Relaxed crystal structures

BaSr2GaO4F (I4/mcm), relaxed in r2SCAN:
{"group": "I4/mcm", "cell": {"a": 6.904, "c": 11.427}, "sites": [["Ba", "4a", 0, 0, 0.25], ["Sr", "8h", 0.1676, 0.6676, 0], ["Ga", "4b", 0, 0.5, 0.25], ["O", "16l", 0.1432, 0.6432, 0.3577], ["F", "4c", 0, 0, 0]]}

Li2BaGa2O2N2 (P42/m), relaxed in r2SCAN:
{"group": "P4_2/m", "cell": {"a": 8.213, "c": 3.294}, "sites": [["Ba", "2c", 0, 0.5, 0], ["Ga", "4j", 0.1815, 0.8531, 0], ["Li", "4j", 0.3763, 0.3291, 0], ["O", "4j", 0.3912, 0.7442, 0], ["N", "4j", 0.2287, 0.0841, 0]]}

Na2BaGa2O2N2 (P42/m), relaxed in r2SCAN:
{"group": "P4_2/m", "cell": {"a": 8.67, "c": 3.367}, "sites": [["Ba", "2c", 0, 0.5, 0], ["Ga", "4j", 0.177, 0.8671, 0], ["Na", "4j", 0.3713, 0.3143, 0], ["O", "4j", 0.3862, 0.7798, 0], ["N", "4j", 0.2156, 0.087, 0]]}

LiBaGa3N4 (P2/m), relaxed in r2SCAN:
{"group": "P2/m", "cell": {"a": 8.295, "b": 3.3, "c": 8.412, "beta": 91.74}, "sites": [["Ba", "1d", 0.5, 0, 0], ["Ba", "1f", 0, 0.5, 0.5], ["Ga", "2m", 0.8631, 0, 0.1687], ["Ga", "2n", 0.1915, 0.5, 0.1575], ["Li", "2m", 0.3236, 0, 0.373], ["Ga", "2n", 0.3856, 0.5, 0.6651], ["N", "2m", 0.7335, 0, 0.3744], ["N", "2n", 0.4023, 0.5, 0.2671], ["N", "2m", 0.088, 0, 0.2337], ["N", "2n", 0.2208, 0.5, 0.9277]]}

NaBaGa3N4 (P2/m), relaxed in r2SCAN:
{"group": "P2/m", "cell": {"a": 8.361, "b": 3.351, "c": 8.802, "beta": 93.25}, "sites": [["Ba", "1d", 0.5, 0, 0], ["Ba", "1f", 0, 0.5, 0.5], ["Ga", "2m", 0.882, 0, 0.16], ["Ga", "2n", 0.2075, 0.5, 0.1542], ["Na", "2m", 0.3508, 0, 0.3962], ["Ga", "2n", 0.3573, 0.5, 0.711], ["N", "2m", 0.7533, 0, 0.3533], ["N", "2n", 0.4261, 0.5, 0.2382], ["N", "2m", 0.1043, 0, 0.2247], ["N", "2n", 0.2129, 0.5, 0.9255]]}

BaZn2Ga2N4 (P42/m), relaxed in r2SCAN:
{"group": "P4_2/m", "cell": {"a": 8.397, "c": 3.342}, "sites": [["Ba", "2c", 0, 0.5, 0], ["Ga", "4j", 0.1795, 0.8551, 0], ["Zn", "4j", 0.3828, 0.3309, 0], ["N", "4j", 0.3882, 0.736, 0], ["N", "4j", 0.2243, 0.0814, 0]]}

LiBaMgGaGeN4 (P2/m), relaxed in r2SCAN:
{"group": "P2/m", "cell": {"a": 8.371, "b": 3.284, "c": 8.534, "beta": 92.03}, "sites": [["Ba", "1d", 0.5, 0, 0], ["Ba", "1f", 0, 0.5, 0.5], ["Mg", "2m", 0.8666, 0, 0.1552], ["Ge", "2n", 0.2065, 0.5, 0.1633], ["Li", "2m", 0.3302, 0, 0.3828], ["Ga", "2n", 0.3799, 0.5, 0.6692], ["N", "2m", 0.7324, 0, 0.3731], ["N", "2n", 0.405, 0.5, 0.2708], ["N", "2m", 0.1056, 0, 0.2405], ["N", "2n", 0.2275, 0.5, 0.9519]]}

LiBa2Mg2Ga5N8 (Pm), relaxed in r2SCAN:
{"group": "Pm", "cell": {"a": 8.346, "b": 3.365, "c": 8.394, "beta": 89.71}, "sites": [["Ba", "1a", 0.5, 0, 0], ["Ba", "1b", 0.0312, 0.5, 0.4987], ["Ga", "1a", 0.8734, 0, 0.1708], ["Ga", "1b", 0.206, 0.5, 0.1464], ["Li", "1a", 0.3469, 0, 0.3762], ["Ga", "1b", 0.6254, 0.5, 0.3081], ["N", "1a", 0.7324, 0, 0.374], ["N", "1b", 0.4103, 0.5, 0.2579], ["N", "1a", 0.0964, 0, 0.2196], ["N", "1b", 0.7821, 0.5, 0.0836], ["Mg", "1a", 0.1304, 0, 0.8403], ["Ga", "1b", 0.8062, 0.5, 0.8478], ["Mg", "1a", 0.6734, 0, 0.6186], ["Ga", "1b", 0.3633, 0.5, 0.6969], ["N", "1a", 0.2706, 0, 0.6147], ["N", "1b", 0.593, 0.5, 0.7301], ["N", "1a", 0.894, 0, 0.7619], ["N", "1b", 0.2442, 0.5, 0.9186]]}

LiBa2Mg2Ga5N8 (P2/m), relaxed in r2SCAN:
{"group": "P2/m", "cell": {"a": 8.345, "b": 3.354, "c": 16.73, "beta": 90.76}, "sites": [["Ba", "1b", 0, 0.5, 0], ["Ba", "1f", 0, 0.5, 0.5], ["Ba", "2m", 0.507, 0, 0.2592], ["Ga", "2m", 0.8694, 0, 0.3364], ["Ga", "2n", 0.2018, 0.5, 0.3271], ["Li", "2m", 0.321, 0, 0.4377], ["Ga", "2n", 0.6183, 0.5, 0.4232], ["N", "2m", 0.737, 0, 0.4387], ["N", "2n", 0.4057, 0.5, 0.3902], ["N", "2m", 0.0953, 0, 0.3642], ["N", "2n", 0.7879, 0.5, 0.2904], ["Mg", "2m", 0.1285, 0, 0.1719], ["Ga", "2n", 0.8069, 0.5, 0.1749], ["Mg", "2m", 0.6614, 0, 0.0614], ["Ga", "2n", 0.3613, 0.5, 0.1053], ["N", "2m", 0.2738, 0, 0.0589], ["N", "2n", 0.5892, 0.5, 0.1213], ["N", "2m", 0.8934, 0, 0.13], ["N", "2n", 0.2441, 0.5, 0.2135]]}

Li2Ba3Mg2Ga8N12 (Cm), relaxed in r2SCAN:
{"group": "Cm", "cell": {"a": 26.537, "b": 3.357, "c": 8.308, "beta": 109.02}, "sites": [["Ba", "2a", 0.497, 0, 0.997], ["Ba", "2a", 0.1679, 0, 0.6722], ["Ba", "2a", 0.8301, 0, 0.336], ["Mg", "2a", 0.1128, 0, 0.2354], ["Mg", "2a", 0.0401, 0, 0.7015], ["Li", "2a", 0.2888, 0, 0.6217], ["Li", "2a", 0.3757, 0, 0.0499], ["Ga", "2a", 0.6149, 0, 0.9192], ["Ga", "2a", 0.5631, 0, 0.4234], ["Ga", "2a", 0.2213, 0, 0.0893], ["Ga", "2a", 0.7128, 0, 0.4168], ["Ga", "2a", 0.775, 0, 0.8964], ["Ga", "2a", 0.4361, 0, 0.5737], ["Ga", "2a", 0.9489, 0, 0.2558], ["Ga", "2a", 0.891, 0, 0.7688], ["N", "2a", 0.0288, 0, 0.3065], ["N", "2a", 0.5775, 0, 0.6642], ["N", "2a", 0.0863, 0, 0.976], ["N", "2a", 0.6347, 0, 0.3776], ["N", "2a", 0.2901, 0, 0.0273], ["N", "2a", 0.752, 0, 0.6608], ["N", "2a", 0.2356, 0, 0.3315], ["N", "2a", 0.692, 0, 0.9736], ["N", "2a", 0.3679, 0, 0.6372], ["N", "2a", 0.9126, 0, 0.0087], ["N", "2a", 0.4228, 0, 0.3318], ["N", "2a", 0.9624, 0, 0.6945]]}

BaMgZnGa2N4 (P2/m), relaxed in LDA:
{"group": "P2/m", "cell": {"a": 8.233, "b": 3.328, "c": 8.329, "beta": 91.49}, "sites": [["Ba", "1d", 0.5, 0, 0], ["Ba", "1f", 0, 0.5, 0.5], ["Ga", "2m", 0.8592, 0, 0.1835], ["Ga", "2n", 0.183, 0.5, 0.1429], ["Mg", "2m", 0.3241, 0, 0.375], ["Zn", "2n", 0.3787, 0.5, 0.6713], ["N", "2m", 0.7412, 0, 0.3887], ["N", "2n", 0.3951, 0.5, 0.258], ["N", "2m", 0.0902, 0, 0.2312], ["N", "2n", 0.2177, 0.5, 0.917]]}

Li2BaGaAlO2N2 (P2/m), relaxed in LDA:
{"group": "P2/m", "cell": {"a": 8.053, "b": 3.232, "c": 8.006, "beta": 89.52}, "sites": [["Ba", "1d", 0.5, 0, 0], ["Ba", "1f", 0, 0.5, 0.5], ["Al", "2m", 0.8486, 0, 0.1868], ["Ga", "2n", 0.1769, 0.5, 0.1425], ["Li", "2m", 0.3254, 0, 0.3748], ["Li", "2n", 0.3783, 0.5, 0.6713], ["O", "2m", 0.7461, 0, 0.3891], ["O", "2n", 0.3901, 0.5, 0.255], ["N", "2m", 0.0774, 0, 0.2267], ["N", "2n", 0.2263, 0.5, 0.9081]]}

Na2BaGaAlO2N2 (P2/m), relaxed in LDA:
{"group": "P2/m", "cell": {"a": 8.534, "b": 3.299, "c": 8.446, "beta": 89.84}, "sites": [["Ba", "1d", 0.5, 0, 0], ["Ba", "1f", 0, 0.5, 0.5], ["Al", "2m", 0.8631, 0, 0.1815], ["Ga", "2n", 0.172, 0.5, 0.1304], ["Na", "2m", 0.3095, 0, 0.371], ["Na", "2n", 0.3759, 0.5, 0.6822], ["O", "2m", 0.781, 0, 0.3817], ["O", "2n", 0.3849, 0.5, 0.2201], ["N", "2m", 0.0804, 0, 0.2157], ["N", "2n", 0.2117, 0.5, 0.9073]]}

KNaBaGa2O2N2 (P2/m), relaxed in r2SCAN:
{"group": "P2/m", "cell": {"a": 8.759, "b": 3.389, "c": 9.113, "beta": 93.53}, "sites": [["Ba", "1d", 0.5, 0, 0], ["Ba", "1f", 0, 0.5, 0.5], ["Ga", "2m", 0.8839, 0, 0.1669], ["Ga", "2n", 0.186, 0.5, 0.1322], ["K", "2m", 0.3467, 0, 0.3929], ["Na", "2n", 0.3476, 0.5, 0.7166], ["O", "2m", 0.7978, 0, 0.3643], ["O", "2n", 0.4029, 0.5, 0.2035], ["N", "2m", 0.1021, 0, 0.2128], ["N", "2n", 0.2011, 0.5, 0.9208]]}

Li2BaGa2O2N2 (P42/m), relaxed in LDA:
{"group": "P4_2/m", "cell": {"a": 8.084, "c": 3.246}, "sites": [["Ba", "2c", 0, 0.5, 0], ["Ga", "4j", 0.1827, 0.8525, 0], ["Li", "4j", 0.3766, 0.3303, 0], ["O", "4j", 0.3944, 0.7441, 0], ["N", "4j", 0.2304, 0.0849, 0]]}

NaLiBaGa2O2N2 (P2/m), relaxed in LDA:
{"group": "P2/m", "cell": {"a": 8.132, "b": 3.278, "c": 8.431, "beta": 92.5}, "sites": [["Ba", "1d", 0.5, 0, 0], ["Ba", "1f", 0, 0.5, 0.5], ["Ga", "2m", 0.8683, 0, 0.1708], ["Ga", "2n", 0.1914, 0.5, 0.1497], ["Na", "2m", 0.3539, 0, 0.3935], ["Li", "2n", 0.3538, 0.5, 0.7084], ["O", "2m", 0.7567, 0, 0.3691], ["O", "2n", 0.4146, 0.5, 0.2336], ["N", "2m", 0.0975, 0, 0.2334], ["N", "2n", 0.2166, 0.5, 0.9236]]}

NaLiBaGaAlO2N2 (P2/m), relaxed in r2SCAN:
{"group": "P2/m", "cell": {"a": 8.222, "b": 3.312, "c": 8.477, "beta": 92.33}, "sites": [["Ba", "1d", 0.5, 0, 0], ["Ba", "1f", 0, 0.5, 0.5], ["Al", "2m", 0.8647, 0, 0.1742], ["Ga", "2n", 0.1838, 0.5, 0.1445], ["Na", "2m", 0.3472, 0, 0.3926], ["Li", "2n", 0.3561, 0.5, 0.7109], ["O", "2m", 0.7586, 0, 0.3605], ["O", "2n", 0.4082, 0.5, 0.2324], ["N", "2m", 0.0889, 0, 0.2288], ["N", "2n", 0.209, 0.5, 0.9176]]}
